Relaxed point defects in Ca3MgO4 (Cmmm)

Each is one defect in a periodic cell, named by the atoms that it adds and removes. Nearby atoms may have rearranged, and its site needn't be the most stable one. Unless it was free, the lattice is the bulk crystal's, which may come from another functional.

Al in place of one Mg atom (AlCa27Mg8O36, charge +1), relaxed in HSE06:
72
Lattice="0 9.3293 -3.3015 0 0 -9.9046 -9.9036 4.6647 0" pbc="T T T"
Ca -1.647 6.996 -11.559
O -8.313 9.327 -11.56
O -4.888 9.328 -11.56
O -1.738 9.329 -11.556
Ca -8.251 11.667 -11.562
O -3.304 2.25 -9.907
Al -6.603 4.661 -9.91
Ca -3.297 4.663 -9.91
O -6.599 6.681 -9.909
O -9.897 7.077 -9.909
O -3.302 7.077 -9.91
Mg -9.899 9.323 -9.906
Mg -3.302 9.323 -9.908
Ca -0.014 9.329 -9.902
Ca -6.601 9.359 -9.906
O -9.892 11.603 -9.914
O -6.599 11.734 -9.915
O -8.038 4.663 -8.386
O -5.162 4.663 -8.384
Ca -4.949 2.338 -8.262
Ca -1.649 2.332 -8.26
O -1.558 4.668 -8.253
Ca -8.25 6.989 -8.26
Ca -4.949 6.991 -8.261
Ca -1.646 6.997 -8.26
O -8.337 9.32 -8.272
O -4.865 9.321 -8.273
O -1.737 9.331 -8.255
Ca -8.248 11.662 -8.258
O -3.307 2.274 -6.614
Mg -6.601 4.671 -6.616
Ca -3.281 4.662 -6.598
O -6.598 6.908 -6.612
O -9.894 7.056 -6.612
O -3.306 7.057 -6.613
Mg -9.9 9.328 -6.61
Ca -6.601 9.328 -6.608
Mg -3.299 9.328 -6.607
Ca -0.014 9.328 -6.613
O -9.892 11.6 -6.602
O -6.6 11.746 -6.603
Ca -4.949 2.332 -4.956
Ca -1.65 2.332 -4.957
O -8.161 4.663 -4.956
O -5.041 4.663 -4.955
O -1.557 4.66 -4.958
Ca -8.25 6.994 -4.958
Ca -4.949 6.995 -4.957
Ca -1.648 6.994 -4.955
O -1.738 9.324 -4.96
Ca -8.25 11.666 -4.955
O -8.335 9.336 -4.943
O -4.866 9.336 -4.944
O -3.306 2.268 -3.3
Mg -6.597 4.658 -3.303
Ca -3.282 4.662 -3.314
O -6.6 6.921 -3.3
O -9.894 7.05 -3.301
O -3.306 7.055 -3.3
Mg -9.896 9.336 -3.305
Ca -6.6 9.295 -3.309
Mg -3.303 9.332 -3.309
Ca -0.002 9.327 -3.305
O -9.896 11.577 -3.305
O -6.601 11.981 -3.306
Ca -4.95 2.337 -1.653
Ca -1.648 2.331 -1.652
O -1.558 4.663 -1.659
Ca -8.253 6.987 -1.652
Ca -4.947 6.987 -1.652
O -8.035 4.663 -1.518
O -5.158 4.663 -1.533

Al in place of one Mg atom (AlCa27Mg8O36, atomic moments summing to 0.5 μB), relaxed in HSE06:
72
Lattice="0 9.3293 -3.3015 0 0 -9.9046 -9.9036 4.6647 0" pbc="T T T"
Ca -1.648 7.001 -11.564
O -1.725 9.333 -11.588
Ca -8.228 11.624 -11.562
Ca -4.974 11.622 -11.562
O -8.348 9.287 -11.5
O -4.843 9.287 -11.491
Ca -3.303 4.677 -9.973
O -3.31 2.287 -9.892
Mg -0.005 4.676 -9.928
O -9.895 7.065 -9.888
O -3.312 7.062 -9.891
Mg -3.298 9.338 -9.914
Ca -0.015 9.333 -9.931
Ca -6.603 9.362 -9.88
O -9.894 11.608 -9.918
O -6.603 11.725 -9.884
O -6.602 6.775 -9.78
Al -6.602 4.94 -9.398
Ca -1.662 2.337 -8.263
O -1.581 4.667 -8.298
Ca -1.644 6.989 -8.269
O -1.77 9.329 -8.326
O -8.039 4.729 -8.234
O -5.164 4.729 -8.238
Ca -8.308 7.089 -8.181
Ca -4.899 7.089 -8.179
O -8.344 9.352 -8.239
O -4.878 9.352 -8.235
Ca -8.255 11.677 -8.233
Ca -0.057 9.329 -6.671
O -3.315 2.283 -6.617
O -0.014 2.398 -6.595
Ca -3.285 4.671 -6.628
O -0.007 6.903 -6.609
O -6.603 6.984 -6.568
O -3.281 7.072 -6.592
Ca -6.607 9.379 -6.554
O -6.605 11.78 -6.579
Mg -0.002 4.722 -6.549
Mg -3.325 9.385 -6.549
Mg -6.602 4.682 -6.438
Ca -1.66 2.331 -4.971
O -8.178 4.671 -5.03
O -5.023 4.67 -5.032
O -1.54 4.674 -5.008
Ca -1.63 7.01 -4.958
O -4.834 9.322 -4.954
O -1.767 9.341 -4.964
Ca -4.951 2.348 -4.93
Ca -8.264 6.99 -4.931
Ca -4.939 6.989 -4.932
O -8.374 9.324 -4.946
Ca -8.218 11.713 -4.898
Ca -3.245 4.666 -3.365
O -3.289 2.234 -3.301
O -0.018 2.447 -3.309
O -6.601 6.862 -3.265
O -3.284 7.109 -3.309
Ca -6.595 9.239 -3.283
Mg -9.877 9.315 -3.303
Mg -3.292 9.318 -3.321
O -9.893 11.617 -3.284
Mg -6.605 4.677 -3.179
O -6.601 11.41 -3.246
O -8.358 4.681 -1.859
O -4.85 4.678 -1.857
Ca -1.656 2.339 -1.652
O -1.52 4.67 -1.665
Ca -4.987 2.38 -1.599
Ca -8.276 6.947 -1.645
Ca -4.926 6.947 -1.645
Ca -9.9 4.68 -0.064

Al in place of one Mg atom (AlCa27Mg8O36, charge -1), relaxed in HSE06:
72
Lattice="0 9.3293 -3.3015 0 0 -9.9046 -9.9036 4.6647 0" pbc="T T T"
Ca -1.641 7.007 -11.567
O -1.72 9.338 -11.601
Ca -8.2 11.633 -11.577
Ca -4.99 11.625 -11.574
O -8.366 9.275 -11.5
O -4.818 9.273 -11.482
Ca -3.333 4.672 -9.976
O -3.311 2.29 -9.893
Mg -0.006 4.676 -9.938
O -3.309 7.049 -9.893
O -9.899 7.057 -9.888
Ca -6.606 9.344 -9.878
Mg -3.305 9.335 -9.918
O -9.89 11.601 -9.923
O -6.601 11.705 -9.88
O -6.604 6.899 -9.749
Al -6.627 4.891 -9.414
O -1.793 9.331 -8.358
Ca -1.663 2.342 -8.267
O -1.592 4.669 -8.318
Ca -1.65 6.984 -8.279
Ca -8.297 7.099 -8.169
Ca -4.917 7.091 -8.173
O -8.362 9.368 -8.222
O -4.872 9.366 -8.217
Ca -8.255 11.684 -8.232
O -8.055 4.78 -8.085
O -5.157 4.765 -8.13
Ca -0.102 9.325 -6.705
Ca -0.003 0.004 -6.639
O -3.319 2.28 -6.622
O -0.026 2.413 -6.589
Ca -3.299 4.674 -6.641
O -0.013 6.895 -6.617
O -3.272 7.086 -6.59
O -6.602 11.782 -6.575
Mg -6.606 4.695 -6.457
O -6.602 7.036 -6.538
Mg -9.893 9.393 -6.542
Ca -6.611 9.389 -6.537
Mg -3.348 9.384 -6.548
Ca -1.665 2.337 -4.98
O -8.178 4.67 -5.024
O -5.023 4.67 -5.03
O -1.528 4.682 -5.029
Ca -1.616 7.018 -4.963
O -4.817 9.316 -4.958
O -1.77 9.348 -4.962
Ca -4.955 2.355 -4.93
Ca -8.27 6.98 -4.93
Ca -4.93 6.98 -4.932
O -8.383 9.321 -4.942
Ca -8.185 11.753 -4.871
Ca -3.21 4.661 -3.389
O -3.284 2.222 -3.307
O -0.029 2.46 -3.316
O -6.599 6.828 -3.263
O -3.272 7.114 -3.313
Ca -6.586 9.169 -3.28
Mg -9.851 9.308 -3.296
Mg -3.286 9.307 -3.32
O -9.884 11.62 -3.283
Mg -6.611 4.677 -3.187
O -6.585 11.262 -3.246
O -8.427 4.689 -1.972
O -4.788 4.678 -1.934
Ca -1.659 2.342 -1.656
O -1.513 4.675 -1.664
Ca -5.003 2.401 -1.58
Ca -8.267 6.917 -1.632
Ca -4.934 6.919 -1.63
Ca -9.863 4.679 -0.071

V in place of one Mg atom (Ca27Mg8O36V, charge +3), loosely relaxed in r2SCAN:
72
Lattice="0 9.3293 -3.3015 0 0 -9.9046 -9.9036 4.6647 0" pbc="T T T"
Ca -1.649 6.995 -11.56
O -8.298 9.327 -11.563
O -4.903 9.328 -11.558
O -1.743 9.328 -11.553
Ca -8.275 11.654 -11.553
O -3.315 2.264 -9.912
V -6.611 4.667 -9.912
Ca -3.233 4.662 -9.909
O -6.596 6.605 -9.908
O -9.886 7.062 -9.907
O -3.312 7.06 -9.91
Mg -9.89 9.319 -9.901
Mg -3.31 9.317 -9.903
Ca -0.063 9.326 -9.878
Ca -6.602 9.42 -9.895
O -9.888 11.612 -9.917
O -6.598 11.789 -9.934
O -7.977 4.661 -8.499
O -5.23 4.663 -8.508
Ca -4.922 2.325 -8.254
Ca -1.652 2.33 -8.262
Ca -1.65 6.991 -8.26
O -8.332 9.313 -8.273
O -4.87 9.314 -8.276
O -1.75 9.331 -8.256
Ca -8.251 11.655 -8.255
Ca -4.945 11.656 -8.252
O -1.55 4.667 -8.249
Ca -8.267 7.004 -8.25
Ca -4.926 7.004 -8.246
O -3.311 2.286 -6.615
Ca -3.24 4.661 -6.583
O -6.6 6.86 -6.63
O -9.891 7.044 -6.618
O -3.308 7.043 -6.61
Mg -9.897 9.327 -6.608
Ca -6.599 9.328 -6.609
Mg -3.301 9.327 -6.609
Ca -0.06 9.328 -6.636
O -9.89 11.613 -6.602
O -6.601 11.798 -6.585
Mg -6.598 4.671 -6.506
Ca -1.646 2.331 -4.955
O -8.148 4.661 -4.958
O -5.048 4.663 -4.955
O -1.551 4.663 -4.958
Ca -8.256 6.997 -4.964
Ca -4.95 7 -4.961
Ca -1.641 7.005 -4.953
O -1.745 9.327 -4.963
Ca -8.273 11.651 -4.968
O -8.326 9.342 -4.94
O -4.869 9.342 -4.941
Mg -6.593 4.659 -3.418
O -3.308 2.283 -3.297
Ca -3.234 4.664 -3.329
O -6.603 6.866 -3.281
O -9.885 7.036 -3.297
O -3.313 7.044 -3.3
Ca -6.597 9.234 -3.318
Mg -9.891 9.339 -3.314
Mg -3.312 9.334 -3.311
Ca -0.061 9.327 -3.307
O -9.885 11.59 -3.303
O -6.6 12.062 -3.305
Ca -4.931 2.322 -1.668
Ca -1.644 2.334 -1.653
O -1.55 4.664 -1.661
Ca -8.276 6.999 -1.654
Ca -4.925 7.001 -1.661
O -7.975 4.661 -1.406
O -5.229 4.663 -1.404

V in place of one Mg atom (Ca27Mg8O36V, charge +1, atomic moments summing to 1.8 μB), relaxed in r2SCAN:
72
Lattice="0 9.3293 -3.3015 0 0 -9.9046 -9.9036 4.6647 0" pbc="T T T"
Ca -1.648 6.996 -11.56
O -8.323 9.328 -11.564
O -4.877 9.327 -11.555
O -1.738 9.329 -11.566
Ca -8.26 11.654 -11.553
O -3.306 2.255 -9.91
V -6.6 4.663 -9.908
Ca -3.289 4.663 -9.891
O -6.6 6.75 -9.91
O -9.893 7.072 -9.908
O -3.306 7.071 -9.91
Mg -9.901 9.321 -9.905
Mg -3.301 9.325 -9.902
Ca -0.017 9.329 -9.902
Ca -6.6 9.356 -9.905
O -9.897 11.604 -9.914
O -6.599 11.727 -9.916
O -8.048 4.662 -8.368
Ca -1.651 2.33 -8.259
O -5.064 4.663 -8.262
O -1.544 4.665 -8.253
Ca -8.256 7.001 -8.251
Ca -1.649 6.995 -8.258
O -8.337 9.318 -8.272
O -4.859 9.322 -8.269
O -1.74 9.329 -8.265
Ca -8.249 11.656 -8.261
Ca -4.948 11.659 -8.255
Ca -4.94 2.334 -8.25
Ca -4.942 6.994 -8.248
O -3.3 2.261 -6.607
Mg -6.58 4.672 -6.593
Ca -3.284 4.661 -6.599
Mg 0 4.669 -6.607
O -6.6 6.911 -6.612
O -9.897 7.057 -6.614
O -3.3 7.069 -6.605
Ca -6.6 9.328 -6.608
Mg -3.296 9.321 -6.607
Ca -0.011 9.329 -6.616
O -9.899 11.586 -6.61
O -6.6 11.745 -6.603
Ca -1.648 2.331 -4.956
O -8.151 4.661 -4.971
Ca -8.252 6.996 -4.961
Ca -4.95 6.998 -4.954
Ca -1.645 6.997 -4.957
O -1.751 9.327 -4.961
Ca -8.257 11.661 -4.967
Ca -4.945 11.654 -4.963
O -5.048 4.664 -4.942
O -1.557 4.663 -4.95
O -8.34 9.333 -4.946
O -4.862 9.336 -4.944
O -3.304 2.268 -3.3
Mg -6.619 4.656 -3.322
Ca -3.279 4.662 -3.312
O -6.601 6.931 -3.299
O -9.899 7.066 -3.306
O -3.303 7.052 -3.302
Mg -9.9 9.33 -3.314
Ca -6.599 9.302 -3.31
Mg -3.299 9.335 -3.31
Ca -0.007 9.327 -3.324
O -9.892 11.584 -3.305
O -6.601 11.906 -3.303
Ca -1.645 2.333 -1.655
O -8.134 4.663 -1.651
Ca -8.26 6.992 -1.664
Ca -4.939 7.001 -1.662
O -1.559 4.664 -1.649
O -5.153 4.664 -1.544

V in place of one Mg atom (Ca27Mg8O36V, charge -1, atomic moments summing to 2.1 μB), relaxed in r2SCAN:
72
Lattice="0 9.3293 -3.3015 0 0 -9.9046 -9.9036 4.6647 0" pbc="T T T"
Ca -1.647 6.995 -11.56
O -8.358 9.328 -11.564
O -4.842 9.328 -11.557
O -1.766 9.327 -11.559
Ca -8.248 11.665 -11.561
O -3.301 2.263 -9.91
V -6.599 4.663 -9.91
Ca -3.322 4.665 -9.907
Mg -0.008 4.663 -9.909
O -6.602 6.94 -9.907
O -9.899 7.065 -9.908
O -3.301 7.066 -9.909
Ca -6.602 9.329 -9.913
Mg -3.301 9.327 -9.91
Ca 0.001 9.326 -9.908
O -9.902 11.583 -9.909
O -6.601 11.723 -9.906
Ca -4.952 2.335 -8.257
Ca -1.649 2.33 -8.262
O -1.534 4.66 -8.257
Ca -8.25 6.991 -8.257
Ca -4.951 6.99 -8.259
Ca -1.65 6.99 -8.26
O -8.355 9.327 -8.257
O -4.846 9.327 -8.258
O -1.76 9.325 -8.259
Ca -8.254 11.663 -8.257
O -8.142 4.663 -8.216
O -5.059 4.662 -8.216
O -3.296 2.256 -6.607
O -0.002 2.406 -6.607
Mg -6.6 4.664 -6.607
Ca -3.3 4.665 -6.607
O -6.6 6.927 -6.606
O 0 6.918 -6.607
O -3.296 7.074 -6.608
Mg -9.901 9.329 -6.609
Ca -6.601 9.328 -6.606
Mg -3.296 9.328 -6.607
O -6.599 11.726 -6.611
Ca -4.947 2.333 -4.957
Ca -1.649 2.33 -4.955
O -8.14 4.664 -4.957
O -5.06 4.663 -4.955
O -1.536 4.665 -4.958
Ca -8.252 6.994 -4.957
Ca -4.945 6.993 -4.958
Ca -1.646 7 -4.954
O -8.355 9.328 -4.955
O -4.843 9.328 -4.959
O -1.761 9.33 -4.956
Ca -8.246 11.665 -4.957
O -3.297 2.256 -3.306
Ca -9.901 4.663 -3.307
Mg -6.598 4.665 -3.308
Ca -3.294 4.666 -3.308
O -6.598 6.931 -3.309
O -9.902 7.07 -3.307
O -3.299 7.074 -3.305
Mg -9.901 9.333 -3.303
Ca -6.596 9.326 -3.304
Mg -3.288 9.328 -3.305
O -9.897 11.588 -3.307
O -6.598 11.715 -3.306
Ca -4.952 2.335 -1.655
Ca -1.647 2.331 -1.652
O -8.142 4.663 -1.696
O -5.056 4.663 -1.699
O -1.531 4.663 -1.653
Ca -8.247 6.991 -1.655
Ca -4.953 6.991 -1.653
Ca -9.878 4.662 -0.003

V in place of one Mg atom (Ca27Mg8O36V, charge -3), loosely relaxed in r2SCAN:
72
Lattice="0 9.3293 -3.3015 0 0 -9.9046 -9.9036 4.6647 0" pbc="T T T"
O -8.379 9.335 -11.55
Ca -8.223 11.707 -11.572
Ca -4.984 6.964 -11.522
Ca -1.65 7.003 -11.546
O -4.825 9.336 -11.541
O -1.759 9.338 -11.543
O -3.294 2.235 -9.898
O -0.004 2.439 -9.894
Ca -9.762 4.666 -9.895
V -6.602 4.671 -9.896
Ca -3.441 4.672 -9.897
Mg -0.014 4.667 -9.912
O -0.008 6.907 -9.888
O -6.605 7.066 -9.894
O -3.302 7.102 -9.896
Mg -3.312 9.332 -9.915
Ca -0.008 9.329 -9.9
Ca -6.608 9.353 -9.913
O -6.602 11.758 -9.875
Ca -1.652 2.342 -8.255
Ca -4.982 2.38 -8.273
Ca -8.224 6.968 -8.273
Ca -4.983 6.966 -8.273
Ca -1.668 6.997 -8.251
O -1.544 4.672 -8.237
O -8.359 9.342 -8.229
O -4.848 9.345 -8.234
O -1.774 9.336 -8.244
Ca -8.261 11.669 -8.246
O -8.159 4.676 -8.11
O -5.054 4.675 -8.114
O -3.297 2.251 -6.589
O -0.007 2.424 -6.59
Mg -6.605 4.667 -6.6
Ca -3.299 4.67 -6.601
O -6.604 6.948 -6.576
O -0.005 6.911 -6.603
O -3.297 7.092 -6.586
Mg -9.895 9.334 -6.599
Ca -6.602 9.334 -6.595
Mg -3.313 9.331 -6.591
O -6.6 11.72 -6.611
O -8.355 9.326 -4.955
O -4.846 9.329 -4.96
O -1.757 9.337 -4.951
Ca -4.946 2.343 -4.944
Ca -1.65 2.34 -4.944
O -8.155 4.669 -4.944
O -5.048 4.672 -4.944
O -1.528 4.673 -4.945
Ca -8.259 6.998 -4.943
Ca -4.943 7.002 -4.941
Ca -1.632 7.011 -4.937
Ca -8.223 11.705 -4.916
Ca -0.002 0.003 -3.289
O -3.293 2.25 -3.297
O -0.004 2.425 -3.297
Mg -6.598 4.674 -3.289
Ca -3.294 4.674 -3.287
O -6.603 6.909 -3.314
O 0 6.903 -3.293
O -3.292 7.097 -3.3
Mg -9.889 9.336 -3.273
Ca -6.596 9.317 -3.275
Mg -3.287 9.334 -3.276
O -6.601 11.607 -3.295
O -8.151 4.666 -1.776
O -5.046 4.665 -1.774
Ca -1.648 2.337 -1.631
Ca -4.978 2.375 -1.612
O -1.539 4.669 -1.648
Ca -8.22 6.963 -1.616

V in place of one Mg atom (Ca27Mg8O36V, charge -2, atomic moments summing to 1.6 μB), relaxed in r2SCAN:
72
Lattice="0 9.3293 -3.3015 0 0 -9.9046 -9.9036 4.6647 0" pbc="T T T"
Ca -1.646 6.989 -11.564
O -8.372 9.322 -11.573
O -4.824 9.322 -11.555
O -1.765 9.321 -11.574
Ca -8.246 11.66 -11.571
Ca -4.951 11.66 -11.569
O -3.294 2.237 -9.915
V -6.597 4.657 -9.913
Ca -3.325 4.659 -9.911
Mg -0.004 4.653 -9.918
O -6.598 6.941 -9.913
O -9.902 7.078 -9.91
O -3.295 7.074 -9.909
Ca -6.597 9.314 -9.917
Mg -3.298 9.322 -9.917
O -9.897 11.56 -9.913
O -6.598 11.73 -9.91
Ca -9.898 13.982 -9.921
Ca -1.648 2.324 -8.262
O -1.526 4.655 -8.262
Ca -8.247 6.982 -8.267
Ca -4.951 6.982 -8.269
Ca -1.646 6.987 -8.263
O -8.359 9.32 -8.257
O -4.83 9.321 -8.253
O -1.763 9.321 -8.268
Ca -8.25 11.656 -8.262
Ca -4.948 11.657 -8.262
O -8.127 4.658 -8.216
O -5.061 4.657 -8.219
O -3.296 2.229 -6.611
Mg -6.598 4.652 -6.614
Ca -3.3 4.656 -6.618
O -6.597 6.917 -6.61
O -9.901 7.073 -6.611
O -3.296 7.084 -6.61
Mg -9.901 9.326 -6.613
Ca -6.597 9.322 -6.612
Mg -3.295 9.317 -6.609
O -9.899 11.559 -6.613
O -6.598 11.724 -6.613
Ca -9.896 13.987 -6.606
Ca -1.647 2.325 -4.961
O -8.134 4.657 -4.959
O -5.062 4.658 -4.962
O -1.53 4.659 -4.955
Ca -8.249 6.987 -4.961
Ca -4.945 6.988 -4.961
Ca -1.645 6.992 -4.961
O -8.365 9.322 -4.971
O -4.837 9.324 -4.965
O -1.766 9.324 -4.96
Ca -8.244 11.662 -4.955
O -3.296 2.24 -3.311
Mg -6.597 4.665 -3.309
Ca -3.298 4.661 -3.303
O -6.598 6.912 -3.314
O -9.901 7.085 -3.311
O -3.297 7.083 -3.31
Mg -9.897 9.322 -3.306
Ca -6.598 9.329 -3.306
Mg -3.289 9.325 -3.305
O -9.901 11.569 -3.314
O -6.597 11.702 -3.311
Ca -4.949 2.332 -1.655
Ca -1.645 2.325 -1.66
O -8.135 4.657 -1.703
O -5.069 4.656 -1.705
Ca -8.245 6.983 -1.654
Ca -4.949 6.984 -1.652
O -1.527 4.657 -1.65
Ca -9.871 4.656 -0.01

V in place of one Mg atom (Ca27Mg8O36V, atomic moments summing to 2.6 μB), loosely relaxed in r2SCAN:
72
Lattice="0 9.3293 -3.3015 0 0 -9.9046 -9.9036 4.6647 0" pbc="T T T"
Ca -1.649 6.995 -11.56
O -8.346 9.329 -11.56
O -4.853 9.326 -11.56
O -1.742 9.328 -11.561
Ca -8.247 11.665 -11.558
O -3.304 2.259 -9.911
V -6.599 4.663 -9.908
Ca -3.314 4.666 -9.908
Mg -0.002 4.661 -9.911
O -6.601 6.938 -9.912
O 0.001 6.922 -9.909
O -9.895 7.068 -9.906
O -3.303 7.071 -9.909
Ca -6.6 9.34 -9.907
Mg -3.305 9.33 -9.911
Ca -0.005 9.327 -9.899
O -6.601 11.735 -9.907
Ca -4.953 2.333 -8.255
Ca -1.651 2.332 -8.261
O -1.554 4.663 -8.258
Ca -8.242 6.996 -8.256
Ca -4.956 6.993 -8.258
Ca -1.65 6.995 -8.259
O -8.351 9.328 -8.259
O -4.851 9.326 -8.26
O -1.749 9.327 -8.259
Ca -8.252 11.659 -8.26
Ca -4.949 11.658 -8.259
O -8.155 4.665 -8.235
O -5.046 4.663 -8.233
O -3.298 2.259 -6.607
Mg -6.6 4.671 -6.605
Ca -3.292 4.664 -6.598
O -6.598 6.922 -6.603
O -9.902 7.07 -6.61
O -3.299 7.073 -6.608
Mg -9.897 9.329 -6.61
Ca -6.6 9.328 -6.608
Mg -3.302 9.328 -6.604
Ca -0.004 9.328 -6.616
O -9.901 11.584 -6.607
O -6.601 11.734 -6.612
Ca -1.648 2.331 -4.956
O -8.149 4.663 -4.955
O -5.05 4.662 -4.958
O -1.547 4.663 -4.955
Ca -8.251 6.998 -4.956
Ca -4.948 6.996 -4.954
Ca -1.646 6.996 -4.956
O -8.348 9.329 -4.956
O -4.85 9.327 -4.956
O -1.742 9.327 -4.956
Ca -8.244 11.662 -4.957
Ca -4.958 11.659 -4.959
O -3.298 2.257 -3.304
Mg -6.6 4.657 -3.309
Ca -3.292 4.665 -3.315
O -6.599 6.922 -3.307
O -9.901 7.068 -3.306
O -3.297 7.07 -3.305
Mg -9.894 9.327 -3.304
Ca -6.599 9.316 -3.308
Mg -3.294 9.332 -3.304
O -9.897 11.585 -3.306
O -6.6 11.717 -3.304
Ca -1.644 2.329 -1.653
O -8.152 4.663 -1.679
O -5.045 4.66 -1.678
O -1.554 4.662 -1.654
Ca -8.247 6.993 -1.658
Ca -4.952 6.99 -1.656
Ca -9.886 4.661 -0.006

V in place of one Mg atom (Ca27Mg8O36V, charge +2, atomic moments summing to 0.9 μB), relaxed in r2SCAN:
72
Lattice="0 9.3293 -3.3015 0 0 -9.9046 -9.9036 4.6647 0" pbc="T T T"
Ca -1.648 6.996 -11.56
O -8.301 9.328 -11.561
O -4.898 9.328 -11.558
O -1.745 9.328 -11.556
Ca -8.272 11.659 -11.546
O -3.313 2.254 -9.909
V -6.603 4.664 -9.91
Ca -3.27 4.662 -9.908
O -6.6 6.576 -9.909
O -9.885 7.072 -9.909
O -3.313 7.07 -9.909
Mg -9.899 9.317 -9.9
Mg -3.303 9.315 -9.903
Ca -0.026 9.328 -9.894
Ca -6.6 9.407 -9.903
O -9.893 11.604 -9.915
O -6.599 11.741 -9.926
O -8.051 4.662 -8.379
O -5.152 4.662 -8.376
Ca -1.65 2.33 -8.26
O -1.551 4.666 -8.253
Ca -1.645 6.994 -8.259
O -8.332 9.314 -8.279
O -4.867 9.315 -8.28
O -1.742 9.33 -8.255
Ca -8.25 11.659 -8.255
Ca -4.927 2.329 -8.247
Ca -8.267 6.999 -8.24
Ca -4.931 7 -8.241
O -3.308 2.276 -6.614
Mg -6.603 4.672 -6.574
Ca -3.272 4.662 -6.595
Mg -0.004 4.663 -6.611
O -6.599 6.903 -6.622
O -9.895 7.056 -6.613
O -3.306 7.057 -6.612
Ca -6.6 9.328 -6.608
Mg -3.293 9.327 -6.604
Ca -0.024 9.328 -6.62
O -9.894 11.598 -6.602
O -6.601 11.753 -6.592
Ca -4.948 2.33 -4.951
Ca -1.649 2.332 -4.956
O -8.145 4.663 -4.954
O -5.054 4.663 -4.959
O -1.555 4.663 -4.959
Ca -8.252 6.996 -4.962
Ca -4.95 6.996 -4.96
Ca -1.649 6.999 -4.955
O -1.744 9.327 -4.963
Ca -8.269 11.656 -4.974
O -8.332 9.341 -4.935
O -4.867 9.341 -4.936
O -3.305 2.269 -3.3
Mg -6.595 4.654 -3.344
Ca -3.27 4.662 -3.319
O -6.601 6.915 -3.288
O -9.892 7.049 -3.3
O -3.307 7.051 -3.3
Ca -6.599 9.249 -3.311
Mg -9.896 9.34 -3.312
Mg -3.3 9.338 -3.314
Ca -0.027 9.328 -3.308
O -9.886 11.584 -3.305
O -6.601 12.082 -3.305
Ca -4.933 2.327 -1.672
Ca -1.646 2.333 -1.653
O -1.551 4.664 -1.658
Ca -8.273 6.998 -1.667
Ca -4.927 6.997 -1.667
O -8.046 4.665 -1.536
O -5.15 4.665 -1.534

V in place of one Mg atom (Ca27Mg8O36V, charge +3), relaxed in HSE06:
72
Lattice="0 9.3293 -3.3015 0 0 -9.9046 -9.9036 4.6647 0" pbc="T T T"
Ca -1.648 6.996 -11.559
O -8.292 9.328 -11.562
O -4.908 9.327 -11.558
O -1.739 9.328 -11.554
Ca -8.275 11.654 -11.554
O -3.316 2.263 -9.908
V -6.6 4.661 -9.911
Ca -3.241 4.662 -9.908
O -6.601 6.578 -9.91
O -9.883 7.062 -9.909
O -3.315 7.061 -9.908
Mg -9.891 9.318 -9.899
Mg -3.309 9.318 -9.902
Ca -0.071 9.327 -9.875
Ca -6.602 9.426 -9.906
O -9.887 11.62 -9.919
O -6.6 11.789 -9.929
O -7.96 4.663 -8.522
O -5.238 4.663 -8.516
Ca -4.924 2.326 -8.253
Ca -1.65 2.329 -8.259
O -1.555 4.666 -8.252
Ca -1.647 6.989 -8.259
O -8.323 9.317 -8.275
O -4.882 9.316 -8.278
O -1.752 9.33 -8.255
Ca -8.263 11.661 -8.253
Ca -8.268 7.006 -8.245
Ca -4.932 7.005 -8.246
O -3.313 2.294 -6.616
Ca -3.228 4.663 -6.575
O -6.6 6.857 -6.623
O -9.89 7.037 -6.617
O -3.31 7.039 -6.619
Mg -9.9 9.327 -6.61
Ca -6.6 9.328 -6.607
Mg -3.301 9.328 -6.607
Ca -0.068 9.328 -6.642
O -9.889 11.619 -6.595
O -6.601 11.801 -6.591
Mg -6.601 4.667 -6.491
Ca -4.937 2.331 -4.95
Ca -1.648 2.331 -4.957
O -8.154 4.663 -4.958
O -5.045 4.664 -4.957
O -1.544 4.661 -4.959
Ca -8.264 6.995 -4.963
Ca -4.936 6.996 -4.963
Ca -1.649 7.003 -4.956
O -1.738 9.326 -4.963
Ca -8.268 11.649 -4.969
Ca -4.931 11.651 -4.969
O -8.319 9.339 -4.937
O -4.878 9.339 -4.938
Mg -6.597 4.658 -3.436
O -3.309 2.289 -3.297
Ca -3.223 4.664 -3.339
O -6.6 6.863 -3.286
O -9.887 7.031 -3.296
O -3.313 7.037 -3.295
Ca -6.598 9.229 -3.309
Mg -9.891 9.34 -3.313
Mg -3.308 9.337 -3.314
Ca -0.058 9.328 -3.304
O -9.884 11.594 -3.307
O -6.6 12.079 -3.305
Ca -1.648 2.333 -1.654
O -1.556 4.664 -1.66
Ca -8.276 7.002 -1.661
Ca -4.924 7 -1.659
O -7.957 4.664 -1.386
O -5.237 4.665 -1.389
